Relaxed structures: amorphous SiO2/HfO2 with an oxide layer of 75% Te and 25% Ti

Each slab has the added oxide between SiO2 below and HfO2 above. Learned potentials melted, quenched and relaxed it. DFT then relaxed only its middle, for up to 12 steps.

A slab (Hf24O112Si24Te6Ti2), relaxed in r2SCAN:
168
Lattice="10.5 0 0 0 10.5 0 0 0 30" pbc="T T F"
O 5.556 5.339 5.409
O 2.915 6.08 5.436
O 3.831 10.454 5.448
O 4.749 7.971 5.529
O 6.627 9.704 5.552
O 1.243 9.675 5.683
Si 4.431 6.442 5.914
O 7.293 3.114 5.961
O 9.223 9.119 5.951
Si 5.069 9.499 5.988
O 1.045 4.351 6.069
O 0.517 7.113 6.068
Si 2.395 0.167 6.246
O 1.891 1.73 6.301
Si 1.555 5.878 6.325
O 9.864 2.401 6.372
Si 6.113 4.17 6.407
Si 0.204 8.68 6.459
Si 7.862 9.688 6.629
Si 0.844 2.901 6.806
Si 8.362 2.306 6.938
O 4.822 3.277 6.879
O 8.015 0.734 7.117
O 4.457 6.346 7.528
O 5.171 9.845 7.587
O 6.718 4.893 7.746
O 2.683 10.059 7.733
O 7.599 8.615 7.844
O 1.917 5.953 7.906
O 0.293 8.938 8.066
O 8.348 3.036 8.409
O 0.941 3.118 8.419
Si 4.509 2.993 8.459
Si 3.371 5.82 8.591
Si 4.021 10.445 8.569
O 3.85 1.557 8.658
Si 7.117 3.914 8.989
O 3.652 4.265 9.008
O 5.89 2.919 9.301
Si 7.482 8.783 9.458
Si 0.073 8.581 9.629
O 3.644 6.828 9.828
O 6.191 7.874 9.893
O 4.078 9.519 9.875
Si 0.809 3.079 10.041
O 0.712 7.145 10.009
O 8.989 8.446 10.001
O 7.205 10.271 10.073
O 7.445 4.832 10.271
Si 4.614 8.034 10.324
O 1.738 1.829 10.527
O 0.852 9.736 10.478
O 1.199 4.583 10.562
O 9.888 2.772 10.799
Si 0.54 5.959 11.098
Si 1.408 0.472 11.379
Si 7.027 0.203 11.644
O 9.523 5.931 11.651
O 5.469 0.664 11.772
O 4.503 8.009 11.928
O 8.06 1.394 12.015
O 2.759 0.069 12.177
Si 9.558 1.991 12.221
Te 7.619 4.872 12.167
O 0.181 0.817 12.396
O 5.93 3.837 12.416
O 6.948 6.581 12.419
O 1.289 6.494 12.504
O 7.258 9.447 12.645
Si 4.191 0.601 12.775
O 3.896 2.171 13.129
Hf 5.893 8.127 13.237
O 9.606 2.973 13.486
Te 10.35 7.32 13.472
Si 4.946 3.325 13.612
O 4.636 10.02 13.956
O 4.223 4.672 14.172
O 9.703 5.841 14.401
O 5.588 6.956 14.788
O 5.653 2.605 14.878
O 0.897 7.823 14.945
Hf 9.845 4.05 15.205
Si 4.62 5.776 15.3
O 1.096 3.153 15.548
O 3.217 6.559 15.588
Te 3.143 9.566 15.63
O 8.002 3.841 15.756
O 2.937 0.819 16.327
Hf 6.418 3.192 16.551
O 5.267 5.012 16.588
Te 1.65 6.749 16.642
O 4.498 8.975 16.729
Ti 2.101 2.466 16.831
O 2.018 8.534 17.118
O 10.031 4.737 17.214
O 7.254 1.471 17.255
O 3.315 3.596 17.468
Te 8.777 1.24 18.33
O 1.083 2.364 18.322
O 2.913 6.464 18.275
O 5.84 3.426 18.595
O 8.26 6.603 18.624
O 8.125 9.821 18.591
Hf 4.351 4.891 18.702
O 0.288 6.722 18.736
O 5.4 6.683 18.728
O 0.208 9.802 18.703
O 8.577 3.291 18.825
Ti 9.405 5.093 18.823
Hf 4.129 8.339 18.77
O 5.433 10.078 18.821
O 3.023 10.179 18.903
Te 4.238 1.15 19.098
Hf 9.448 8.307 19.157
O 2.737 4.638 20.044
O 7.881 1.31 20.078
Hf 1.374 2.98 20.197
Hf 7.004 3.291 20.248
Hf 1.655 6.428 20.177
Hf 6.801 6.6 20.213
O 2.678 8.16 20.217
Hf 1.414 10.076 20.192
Hf 6.825 9.954 20.252
O 2.841 1.557 20.422
O 0.179 4.741 20.462
O 8.005 4.977 20.506
O 5.431 4.849 20.626
O 5.405 8.346 20.64
O 7.978 8.284 20.588
O 0.25 1.301 20.713
O 5.437 1.316 20.652
O 0.187 8.324 20.762
O 1.32 3.065 22.33
O 6.57 3.066 22.328
O 1.321 6.566 22.332
O 6.571 6.567 22.33
O 1.324 10.06 22.335
O 6.572 10.063 22.331
O 4.043 3.074 22.524
O 9.293 3.064 22.523
O 4.042 6.576 22.526
O 9.294 6.569 22.526
O 4.043 10.071 22.526
O 9.295 10.065 22.526
Hf 5.158 1.321 22.812
Hf 10.409 1.316 22.813
Hf 5.158 4.824 22.812
Hf 10.408 4.817 22.813
Hf 5.161 8.322 22.814
Hf 10.412 8.317 22.818
Hf 2.573 3.072 23.914
Hf 7.821 3.065 23.913
Hf 2.573 6.572 23.918
Hf 7.823 6.566 23.915
Hf 2.575 10.07 23.919
Hf 7.824 10.065 23.915
O 1.277 1.322 24.288
O 3.719 1.323 24.337
O 6.526 1.32 24.287
O 8.968 1.315 24.337
O 1.277 4.822 24.288
O 3.719 4.823 24.338
O 6.527 4.82 24.287
O 8.968 4.814 24.336
O 1.281 8.316 24.294
O 3.725 8.324 24.345
O 6.531 8.317 24.288
O 8.973 8.317 24.343

A slab (Hf24O112Si24Te6Ti2), relaxed in r2SCAN:
168
Lattice="10.5 0 0 0 10.5 0 0 0 30" pbc="T T F"
O 7.792 6.409 5.395
O 9.318 0.576 5.509
O 6.5 4.325 5.548
O 5.131 6.697 5.503
O 0.735 9.336 5.533
O 4.4 3.028 5.585
O 9.634 3.344 5.679
O 7.236 1.981 5.834
O 1.735 3.892 5.771
O 2.828 7.731 5.792
O 10.344 5.91 5.886
Si 6.416 5.857 5.97
O 9.013 8.357 6.149
Si 8.843 1.992 6.169
Si 5.953 2.95 6.15
Si 9.833 9.723 6.245
Si 0.259 4.372 6.29
Si 9.035 6.769 6.351
Si 2.049 9.017 6.39
Si 3.193 3.701 6.499
O 2.794 10.474 6.498
Si 3.943 6.858 6.606
O 3.531 5.275 6.98
O 3.059 2.506 7.621
O 6.294 5.914 7.599
O 9.304 1.963 7.738
O 5.747 2.725 7.739
O 4.352 7.884 7.842
O 9.842 10.011 7.845
Si 2.815 0.906 7.85
O 0.318 4.396 7.917
O 8.743 6.346 7.923
O 1.593 8.544 7.873
O 1.346 0.961 8.541
Si 10.226 0.905 8.572
O 3.918 0.04 8.736
Si 7.461 5.685 8.701
O 7.516 4.09 9.018
Si 4.389 9 9.082
Si 6.421 2.903 9.194
O 1.523 6.352 9.306
Si 0.369 5.202 9.376
Si 1.835 7.944 9.356
O 6.885 1.418 9.713
O 5.747 9.412 9.909
O 3.295 8.249 10.01
O 9.815 0.59 10.103
O 6.886 6.234 10.129
O 5.28 3.433 10.205
O 9.643 5.999 10.195
O 0.891 8.851 10.237
O 0.678 3.955 10.353
Si 6.151 0.311 10.686
O 2.887 2.642 10.834
Si 10.27 9.741 10.907
O 9.086 8.633 11.062
Si 4.423 2.653 11.341
O 4.901 1.099 11.375
Si 9.331 7.058 11.424
Si 1.697 3.497 11.502
Si 6.815 5.729 11.711
O 7.118 10.394 11.932
O 7.224 4.215 12.128
O 2.26 4.817 12.249
O 8.055 6.639 12.326
O 0.215 7.016 12.301
O 0.437 10.325 12.269
O 5.347 6.071 12.39
O 9.082 1.577 12.599
O 0.994 2.526 12.583
O 4.475 3.511 12.726
Si 0.119 1.251 12.961
Si 7.8 0.763 13.107
Ti 3.819 5.276 13.128
O 6.727 1.882 13.566
O 2.631 6.956 13.746
Te 0.805 6.833 14.082
Te 6.849 3.688 14.155
O 8.359 10.184 14.268
O 8.803 3.665 14.442
O 0.267 1.041 14.576
O 0.329 8.507 14.743
O 3.863 4.91 14.953
Te 9.738 10.246 15.659
O 6.102 0.269 15.837
O 6.607 2.966 15.949
Te 6.466 8.966 15.894
Te 9.691 3.166 16.091
O 8.829 1.437 16.403
Te 3.26 5.86 16.504
O 8.193 9.144 16.813
O 8.658 4.253 17.11
O 5.135 8.621 17.125
Ti 6.415 1.629 17.178
O 1.915 4.735 17.161
O 4.625 5.248 17.546
O 4.892 2.136 17.802
O 6.74 0.119 18.64
O 10.363 0.048 18.792
O 7.083 2.678 18.8
O 10.328 2.776 18.776
O 3.239 0.053 18.867
O 3.205 8.011 18.892
O 10.333 8.092 18.879
Hf 5.237 3.898 18.971
O 6.876 5.192 18.959
O 10.261 5.331 18.952
Hf 1.398 4.068 19.122
O 6.845 8.096 19.058
Hf 4.996 9.317 19.124
Hf 8.576 9.294 19.129
O 3.238 3.243 19.221
Hf 8.604 4.178 19.241
Hf 1.543 9.412 19.308
O 4.873 5.557 20.337
Hf 6.823 1.394 20.413
Hf 3.337 1.523 20.357
Hf 10.297 1.454 20.372
O 1.739 5.619 20.375
Hf 6.767 6.634 20.399
Hf 10.299 6.747 20.393
O 8.534 0.277 20.545
Hf 3.342 6.801 20.488
O 5.066 0.322 20.579
O 1.565 0.363 20.7
O 8.557 5.625 20.734
O 5.213 2.833 20.798
O 8.646 8.129 20.843
O 8.606 2.832 20.859
O 1.403 2.858 20.858
O 1.529 8.141 20.902
O 5.022 8.12 20.853
O 3.312 1.708 22.533
O 6.813 1.709 22.535
O 10.315 1.707 22.533
O 3.315 6.96 22.525
O 6.816 6.96 22.527
O 10.315 6.959 22.525
O 3.312 4.234 22.72
O 6.813 4.236 22.723
O 10.315 4.234 22.723
O 3.32 9.487 22.722
O 6.818 9.489 22.719
O 10.314 9.486 22.723
Hf 1.563 3.117 23.015
Hf 5.062 3.12 23.012
Hf 8.563 3.119 23.014
Hf 1.567 8.371 23.006
Hf 5.068 8.371 23.006
Hf 8.565 8.371 23.009
Hf 3.317 0.455 24.116
Hf 6.817 0.455 24.116
Hf 10.315 0.454 24.117
Hf 3.314 5.707 24.108
Hf 6.815 5.708 24.11
Hf 10.316 5.707 24.11
O 1.562 1.748 24.491
O 8.567 1.75 24.489
O 5.06 1.752 24.489
O 1.565 4.557 24.54
O 5.062 4.562 24.534
O 8.564 4.56 24.538
O 1.563 7 24.478
O 5.065 7.003 24.48
O 8.568 7.001 24.482
O 1.568 9.805 24.536
O 5.07 9.808 24.538
O 8.563 9.806 24.541

A slab (Hf24O112Si24Te6Ti2), relaxed in r2SCAN:
168
Lattice="10.5 0 0 0 10.5 0 0 0 30" pbc="T T F"
O 3.676 7.601 5.31
O 3.082 10.198 5.444
O 5.307 5.463 5.525
O 2.122 2.226 5.606
O 2.661 4.949 5.6
O 0.123 4.007 5.802
O 5.762 9.239 5.817
Si 3.829 6.07 5.907
O 0.396 0.261 6.035
Si 4.127 9.036 5.989
O 7.866 4.524 6.059
O 7.292 7.121 6.05
O 8.358 9.813 6.114
Si 1.979 0.696 6.182
O 8.884 2.026 6.16
Si 1.704 3.715 6.163
Si 6.698 5.622 6.406
Si 9.169 3.607 6.484
Si 7.172 8.71 6.483
Si 9.377 0.523 6.612
O 3.804 6.419 7.49
O 4.008 9.13 7.606
O 2.336 0.606 7.777
O 1.901 3.538 7.766
O 6.119 5.39 7.958
O 9.402 3.874 8.069
O 7.287 8.563 8.117
O 9.405 0.626 8.239
O 8.967 6.445 8.353
Si 3.455 10.267 8.601
Si 4.685 5.792 8.681
Si 9.754 5.168 8.974
O 0.86 5.498 9.026
Si 8.414 7.812 9.027
O 4.608 0.813 9.124
Si 2.021 4.334 9.161
O 3.601 4.718 9.275
O 9.631 8.822 9.331
Si 9.667 10.408 9.645
O 5.027 6.794 9.895
O 2.884 9.477 9.889
O 9.199 4.797 10.404
O 0.528 0.181 10.469
O 1.574 3.47 10.468
O 7.836 7.389 10.486
O 8.554 0.457 10.647
Si 4.888 1.321 10.662
O 6.414 1.692 10.873
O 4.124 2.682 11.084
Si 3.313 9.451 11.448
Si 4.735 6.756 11.496
O 4.471 0.076 11.64
Si 7.769 1.428 11.67
O 4.097 5.332 11.837
Si 9.072 4.367 11.939
O 3.745 7.971 11.883
O 8.436 2.876 11.952
Si 0.724 0.224 12.083
Si 1.315 3.29 12.067
Si 7.665 7.086 12.066
Si 4.121 3.785 12.299
O 6.08 6.953 12.351
O 2.076 9.883 12.405
O 0.912 1.776 12.466
O 0.079 4.232 12.55
O 8.316 5.666 12.569
O 2.638 3.593 12.943
O 8.205 8.332 12.925
O 7.62 0.515 13.002
O 10.078 10.115 13.021
O 5.392 3.526 13.236
Si 8.563 9.792 13.547
O 7.867 3.47 14.67
Te 6.147 3.821 15.067
O 4.588 9.458 15.061
O 8.418 9.728 15.14
Te 3.198 0.341 15.176
O 5.404 2.005 15.304
O 1.24 4.685 15.257
O 3.712 6.111 15.522
Te 0.047 3.21 15.563
O 1.435 1.974 15.976
O 1.802 9.935 16.008
Te 5.082 7.964 16.241
Te 2.36 5.528 16.633
O 3.765 0.898 16.916
Ti 8.636 9.602 16.993
O 9.83 0.62 17.127
Te 5.7 1.372 17.147
O 6.495 3.127 17.273
O 10.106 3.677 17.273
O 3.189 3.972 17.264
O 3.617 8.339 17.296
O 9.851 8.45 17.3
O 6.625 8.765 17.258
Ti 1.059 0.624 17.379
O 1.364 1.957 18.789
O 4.963 1.963 18.877
O 1.409 9.921 18.917
O 8.325 9.904 18.979
O 8.407 2.11 19.139
O 5.007 7.253 19.118
O 1.462 7.378 19.145
O 1.417 4.528 19.235
O 8.39 4.615 19.191
O 8.407 7.392 19.237
O 4.944 9.802 19.246
Hf 3.16 3.405 19.301
O 4.948 4.466 19.28
Hf 10.095 3.338 19.352
Hf 6.757 3.363 19.439
Hf 3.268 8.446 19.382
Hf 10.196 8.408 19.41
Hf 6.656 8.481 19.486
Hf 1.428 0.678 20.601
Hf 8.421 0.706 20.608
Hf 4.901 0.671 20.668
O 3.161 1.822 20.671
Hf 1.449 5.936 20.689
Hf 4.958 5.904 20.695
Hf 8.425 5.955 20.704
O 6.607 1.823 20.831
O 10.24 1.813 20.798
O 3.227 7.049 20.884
O 10.209 7.037 20.926
O 6.66 7.066 20.992
O 10.176 9.775 20.993
O 3.162 4.52 21.094
O 6.709 4.544 21.142
O 10.149 4.52 21.095
O 3.092 9.774 21.052
O 6.743 9.795 21.096
O 1.425 0.418 22.772
O 4.926 0.421 22.766
O 8.416 0.42 22.768
O 1.427 5.67 22.776
O 4.93 5.672 22.778
O 8.419 5.671 22.78
O 1.43 3.141 22.965
O 4.927 3.144 22.97
O 8.425 3.144 22.968
O 1.429 8.391 22.967
O 4.931 8.39 22.971
O 8.428 8.39 22.968
Hf 3.179 4.257 23.258
Hf 6.676 4.261 23.261
Hf 10.178 4.258 23.257
Hf 3.18 9.505 23.251
Hf 6.678 9.507 23.252
Hf 10.177 9.506 23.253
Hf 1.428 1.668 24.355
Hf 4.926 1.667 24.355
Hf 8.424 1.67 24.354
Hf 1.429 6.92 24.359
Hf 4.93 6.92 24.364
Hf 8.427 6.921 24.363
O 3.18 0.371 24.724
O 6.673 0.374 24.726
O 10.17 0.373 24.724
O 3.178 5.623 24.733
O 6.675 5.624 24.742
O 10.179 5.623 24.731
O 3.175 2.813 24.784
O 6.676 2.816 24.784
O 10.179 2.814 24.777
O 3.179 8.065 24.782
O 6.681 8.069 24.786
O 10.178 8.066 24.782

A slab (Hf24O112Si24Te6Ti2), relaxed in r2SCAN:
168
Lattice="10.5 0 0 0 10.5 0 0 0 30" pbc="T T F"
O 2.317 4.683 5.282
O 10.159 4.002 5.444
O 4.77 3.497 5.475
O 4.715 6.122 5.553
O 7.372 3.883 5.834
Si 3.841 4.795 5.874
O 1.594 2.268 6.056
Si 1.159 3.825 6.07
O 6.919 7.622 6.086
O 6.469 1.469 6.308
O 2.811 0.039 6.428
Si 6.066 3.047 6.358
Si 8.874 3.632 6.396
O 8.157 9.908 6.429
Si 5.41 7.195 6.562
O 4.389 8.449 6.63
O 8.982 2.022 6.689
O 9.612 7.793 6.843
Si 7.846 0.887 6.985
Si 8.081 8.376 6.97
Si 2.26 1.358 7.204
Si 3.17 9.232 7.321
O 3.602 4.779 7.473
O 1.856 8.238 7.488
O 1.033 4.197 7.657
O 8.996 4.578 7.718
O 5.712 3.369 7.93
O 3.384 2.216 8.017
Si 0.318 7.854 7.963
O 5.585 6.609 8.077
O 1.217 0.791 8.307
Si 4.162 3.597 8.416
O 7.567 8.204 8.529
O 7.768 0.681 8.57
Si 10.361 4.846 8.571
O 0.245 6.421 8.737
O 3.718 9.927 8.698
O 10.392 9.069 8.94
Si 6.356 7.427 9.303
Si 0.821 10.247 9.516
O 5.732 0.58 9.834
O 3.825 3.842 9.968
O 5.319 8.441 10.035
Si 4.647 9.913 10.03
Si 7.305 0.663 10.1
O 1.401 2.622 10.118
O 10.012 4.504 10.116
Te 9.93 2.579 10.307
O 6.943 6.528 10.515
O 1.84 9.498 10.533
O 10.268 0.39 10.639
O 7.872 9.766 10.79
Si 2.573 3.377 10.92
O 7.978 1.868 10.95
O 4.04 10.372 11.466
O 1.951 4.717 11.571
Si 9.266 9.875 11.582
O 10.236 8.627 11.835
O 6.73 4.36 11.855
O 3.064 2.346 12.024
Si 6.974 5.953 12.033
O 1.944 7.316 12.018
Si 1.369 8.847 11.985
O 5.609 1.904 12.109
O 10.144 2.734 12.197
Si 4.162 1.225 12.384
Si 6.263 3.172 12.843
O 8.386 6.314 12.81
O 8.974 0.076 12.993
Te 1.708 5.794 13.096
O 5.874 6.513 13.051
O 1.818 9.664 13.261
Ti 9.075 1.809 13.397
O 3.513 5.7 13.439
O 7.576 2.714 13.688
O 3.966 0.898 13.924
O 5.2 3.697 13.94
O 4.257 8.249 13.947
Si 4.657 6.709 14.081
Te 8.718 6.123 14.749
Hf 3.308 9.726 14.698
O 10.114 7.382 14.851
O 9.594 1.645 15.151
Si 5.414 3.574 15.55
O 7.365 7.137 15.475
O 1.858 6.189 15.595
O 4.738 6.31 15.654
O 5.831 2.029 15.899
O 6.701 4.49 15.898
O 1.975 9.011 16
O 4.039 3.886 16.375
Ti 0.855 7.764 16.353
O 4.445 10.187 16.423
Te 8.736 2.335 16.702
O 10.247 3.423 16.942
Hf 3.123 5.568 16.956
Hf 6.46 6.106 17.15
O 10.15 8.817 17.28
Te 4.887 1.2 17.392
O 8.594 5.96 17.443
O 6.664 0.789 18.033
O 9.556 1.104 17.971
O 4.551 6.576 18.02
O 1.687 6.904 18.081
O 1.95 3.923 18.484
O 6.389 4.538 18.486
O 1.428 0.658 18.841
Hf 0.469 2.534 18.762
Te 9.789 5.57 18.829
O 6.766 7.472 18.811
Hf 10.209 9.77 18.922
O 9.043 3.525 19.257
O 4.638 0.212 19.418
O 9.947 7.634 19.572
Hf 4.876 7.263 19.876
O 8.41 9.777 19.859
Hf 6.566 0.354 20.009
Hf 7.206 4.091 20.147
Hf 1.7 7.379 20.118
O 3.352 8.619 20.103
Hf 2.802 0.309 20.301
O 8.532 5.759 20.284
O 3.349 5.937 20.261
Hf 7.944 7.778 20.343
Hf 2.567 4.023 20.416
O 3.395 2.237 20.483
O 0.957 9.34 20.625
O 6.416 2.252 20.672
O 0.805 2.605 20.69
O 0.892 5.607 20.761
O 6.045 5.818 20.818
O 6.106 8.96 20.778
O 2.089 0.488 22.373
O 7.34 0.481 22.381
O 2.087 3.989 22.377
O 7.338 3.986 22.381
O 2.083 7.497 22.375
O 7.335 7.485 22.379
O 4.814 0.487 22.574
O 10.063 0.488 22.568
O 4.814 3.988 22.574
O 10.062 3.989 22.569
O 4.809 7.488 22.571
O 10.058 7.49 22.569
Hf 0.679 2.239 22.858
Hf 5.929 2.237 22.867
Hf 0.676 5.741 22.86
Hf 5.926 5.739 22.865
Hf 0.678 9.239 22.857
Hf 5.928 9.237 22.864
Hf 3.342 0.486 23.959
Hf 8.597 0.485 23.96
Hf 3.342 3.987 23.961
Hf 8.594 3.986 23.962
Hf 3.339 7.489 23.959
Hf 8.592 7.487 23.961
O 2.05 2.24 24.33
O 7.303 2.239 24.336
O 2.047 5.743 24.331
O 7.3 5.739 24.335
O 2.05 9.244 24.331
O 7.3 9.237 24.337
O 4.491 2.237 24.387
O 9.743 2.236 24.382
O 4.487 5.738 24.387
O 9.741 5.738 24.384
O 4.49 9.236 24.387
O 9.743 9.238 24.384

A slab (Hf24O112Si24Te6Ti2), relaxed in r2SCAN:
168
Lattice="10.5 0 0 0 10.5 0 0 0 30" pbc="T T F"
O 1.498 8.148 5.318
O 4.139 8.991 5.448
O 9.318 9.075 5.42
O 3.448 6.298 5.738
O 6.758 9.815 5.687
Si 2.994 7.885 5.921
Si 0.307 8.926 6.109
O 0.81 10.486 6.212
Si 8.231 9.89 6.346
Si 5.265 9.789 6.374
O 5.073 0.924 6.548
O 8.931 0.849 6.737
O 4.364 3.748 6.778
O 0.397 2.699 6.99
Si 3.603 5.219 6.998
Si 0.012 1.104 7.101
Si 4.455 2.186 7.385
O 2.082 4.79 7.429
O 2.825 8.132 7.529
O 10.45 8.149 7.527
O 2.952 1.601 7.583
O 5.263 8.869 7.751
O 8.076 9.159 7.779
Si 1.056 3.74 8.099
O 4.382 6.175 8.106
O 8.307 6.559 8.198
Si 4.171 7.804 8.387
Si 9.045 8.014 8.357
O 0.596 0.721 8.599
O 5.297 2.321 8.784
Si 2.056 1.378 8.917
O 6.665 4.502 8.899
O 10.365 4.466 8.905
O 1.795 2.921 9.341
Si 7.51 5.822 9.429
Si 6.036 3.259 9.843
O 9.584 8.409 9.833
O 2.74 0.344 9.941
O 3.928 8.32 9.881
O 6.758 7.012 10.291
O 5.166 0.165 10.484
Si 10.02 4.641 10.477
O 8.586 5.349 10.531
Si 3.781 9.781 10.598
O 6.977 2.242 10.691
O 8.208 10.422 10.797
O 4.947 3.883 10.883
O 0.685 5.546 11.132
Si 9.307 9.257 11.162
O 9.83 3.356 11.455
Te 6.605 0.485 11.67
Si 7.07 7.63 11.799
O 0.077 9.973 11.9
O 6.214 8.969 12.04
O 3.226 9.369 12.048
O 8.616 8.139 12.126
O 2.832 4.53 12.242
Si 4.218 3.73 12.316
Si 1.462 5.314 12.531
O 3.957 2.159 12.7
O 4.322 6.859 12.779
O 6.84 6.441 12.88
Si 9.92 3.301 13.082
O 1.65 6.792 13.169
Ti 3.041 7.979 13.229
Si 0.417 0.297 13.277
O 10.251 1.748 13.358
O 0.595 4.347 13.515
O 5.153 4.444 13.453
O 1.993 0.502 13.608
Si 5.455 6.036 13.611
Si 3.442 1.215 13.95
O 8.624 3.682 13.965
O 4.622 0.076 14.188
O 10.224 9.942 14.482
O 7.233 10.086 14.703
O 3.286 8.171 15.018
O 5.48 6.509 15.146
Te 8.721 8.876 15.101
O 3.277 2.109 15.264
O 8.727 6.303 15.392
Si 5.752 10.371 15.375
Te 7.986 4.639 15.588
O 5.793 1.192 16.249
O 5.415 9.109 16.404
Te 4.282 7.466 16.5
Te 0.796 6.463 16.737
Te 0.86 1.422 16.811
O 9.255 4.084 16.848
O 9.113 9.396 16.801
O 1.854 10.366 16.932
Hf 4.314 2.292 17.017
O 1.879 4.99 16.965
O 5.451 3.912 17.131
O 2.129 7.656 17.361
O 2.202 2.408 17.656
O 10.409 1.008 18.424
O 10.437 6.231 18.436
O 4.224 0.663 18.498
O 4.067 8.5 18.567
O 7.353 0.454 18.748
O 7.367 3.207 18.745
O 3.974 5.697 18.723
O 7.268 5.656 18.668
O 7.335 8.425 18.662
Hf 2.257 9.508 18.817
O 4.019 3.247 18.887
O 0.369 8.863 18.931
O 0.373 3.636 19
Hf 2.304 4.335 18.988
Ti 5.777 4.297 18.974
Hf 9.005 4.398 18.982
Hf 8.992 9.643 18.968
Hf 5.743 9.664 19.034
Hf 7.397 1.808 20.245
Hf 3.956 6.979 20.212
Hf 7.336 6.993 20.193
Hf 3.919 1.754 20.267
Hf 0.355 1.974 20.265
Hf 0.344 7.215 20.266
O 2.154 0.34 20.394
O 2.231 8.105 20.359
O 2.192 2.872 20.532
O 5.681 2.905 20.484
O 9.083 2.953 20.531
O 5.633 8.173 20.484
O 9.048 8.191 20.469
O 9.202 0.397 20.636
O 2.024 5.618 20.565
O 9.152 5.672 20.622
O 5.602 0.339 20.698
O 5.655 5.593 20.659
O 0.387 1.484 22.327
O 3.872 1.477 22.321
O 7.392 1.479 22.326
O 0.389 6.733 22.322
O 3.889 6.729 22.325
O 7.37 6.732 22.327
O 0.383 4.21 22.524
O 3.881 4.2 22.508
O 7.377 4.206 22.514
O 0.387 9.456 22.514
O 3.885 9.453 22.516
O 7.389 9.456 22.524
Hf 2.136 0.074 22.807
Hf 5.635 0.067 22.806
Hf 9.139 0.075 22.813
Hf 2.135 5.324 22.805
Hf 5.627 5.326 22.809
Hf 9.13 5.321 22.807
Hf 0.383 2.738 23.91
Hf 3.879 2.737 23.903
Hf 7.38 2.74 23.905
Hf 0.387 7.99 23.905
Hf 3.884 7.986 23.909
Hf 7.384 7.985 23.911
O 2.131 1.446 24.282
O 5.63 1.446 24.269
O 9.137 1.447 24.284
O 2.137 3.888 24.333
O 5.627 3.886 24.333
O 9.126 3.887 24.332
O 2.137 6.696 24.276
O 5.63 6.694 24.287
O 9.132 6.696 24.273
O 2.134 9.138 24.335
O 5.634 9.136 24.336
O 9.139 9.136 24.336
